Relaxed structures from a DFT study of the aqueous cleavage of the Si-O bond of Si(CH3)(OH)2-OSiH3 (a cluster model of a low-k organosilicate) by HO2⁻ (keeping its O-O bond); 3 further explicit waters

They can include metastable forms and fragments. Learned potentials proposed many of the starting structures.

The reactants' complex (1 C, 15 H, 8 O and 2 Si atoms, charge -1, singlet), relaxed in B3LYP-D4 in a continuum of water:
26
pbc="F F F"
C -1.324 2.456 1.22
Si -0.822 0.834 0.479
O 0.653 0.339 0.882
O -1.955 -0.304 0.923
O -0.935 1.011 -1.173
Si -1.323 0.281 -2.585
O 0.724 -2.055 1.851
O -0.401 -2.616 1.134
O 2.308 1.99 2.133
O 2.158 -0.566 -1.074
O 0.668 -2.813 -1.308
H -2.362 2.713 0.951
H -0.669 3.266 0.861
H -1.253 2.423 2.32
H 0.728 -1.087 1.519
H -1.58 -1.21 1.004
H -2.221 1.171 -3.363
H -2.013 -1.011 -2.348
H -0.096 0.032 -3.382
H -0.023 -2.771 0.218
H 1.662 1.375 1.676
H 1.867 2.241 2.957
H 1.593 -0.153 -0.349
H 2.093 0.037 -1.828
H 1.264 -3.57 -1.415
H 1.26 -2.013 -1.305

The products' complex (1 C, 15 H, 8 O and 2 Si atoms, charge -1, singlet), relaxed in B3LYP-D4 in a continuum of water:
26
pbc="F F F"
C 0.65 -2.716 2.368
Si 0.65 -1.393 1.091
O -0.662 -1.52 0.137
O 2.065 -1.369 0.264
O -0.846 0.347 -1.62
Si -1.709 0.238 -2.981
O 0.68 0.155 1.811
O -0.59 0.48 2.437
O 1.808 0.59 -1.586
O 1.839 2.384 0.606
O -1.541 1.878 0.396
H 0.615 -3.712 1.898
H 1.557 -2.657 2.99
H -0.228 -2.617 3.024
H -0.775 -0.813 -0.593
H 2.092 -0.699 -0.475
H -2.283 -1.128 -3.187
H -0.893 0.54 -4.197
H -2.865 1.187 -3
H -1.024 1.024 1.708
H 1.922 1.33 -0.951
H 0.813 0.52 -1.681
H 1.408 1.643 1.088
H 1.131 3.033 0.477
H -2.506 1.956 0.387
H -1.309 1.319 -0.412

An intermediate (1 C, 15 H, 8 O and 2 Si atoms, charge -1, singlet), relaxed in B3LYP-D4 in a continuum of water:
26
pbc="F F F"
C 0.328 -1.323 1.672
Si 0.794 -0.091 0.331
O 1.872 1.196 0.507
O -0.066 -0.171 -1.15
O 2.08 -1.115 -0.299
Si 3.648 -0.896 -0.665
O -0.578 0.989 1.019
O -0.581 2.377 0.577
O -3.138 0.259 1.241
O -2.557 -1.517 -0.859
O -1.706 1.846 -1.867
H 1.148 -1.369 2.409
H 0.236 -2.328 1.232
H -0.6 -1.089 2.212
H 1.408 2.028 0.694
H 0.441 -0.638 -1.832
H 4.472 -0.53 0.52
H 3.866 0.148 -1.705
H 4.187 -2.175 -1.202
H -1.051 2.33 -0.294
H -2.188 0.561 1.174
H -3.665 1.015 0.943
H -1.676 -1.123 -1.03
H -2.9 -0.957 -0.127
H -2.62 1.54 -1.767
H -1.152 1.035 -1.735

A reactant or product on its own (1 C, 6 H, 4 O and 1 Si atoms, singlet), relaxed in B3LYP-D4 in a continuum of water:
12
pbc="F F F"
C 0.877 -1.545 -0.055
Si -0.047 0.031 -0.236
O -1.57 -0.251 -0.766
O 0.599 1.127 -1.275
O -0.059 0.678 1.327
O -0.808 1.925 1.349
H 1.887 -1.361 0.344
H 0.977 -2.033 -1.037
H 0.353 -2.234 0.625
H -2.111 0.488 -1.086
H 1.478 1.492 -1.089
H -1.575 1.682 1.9
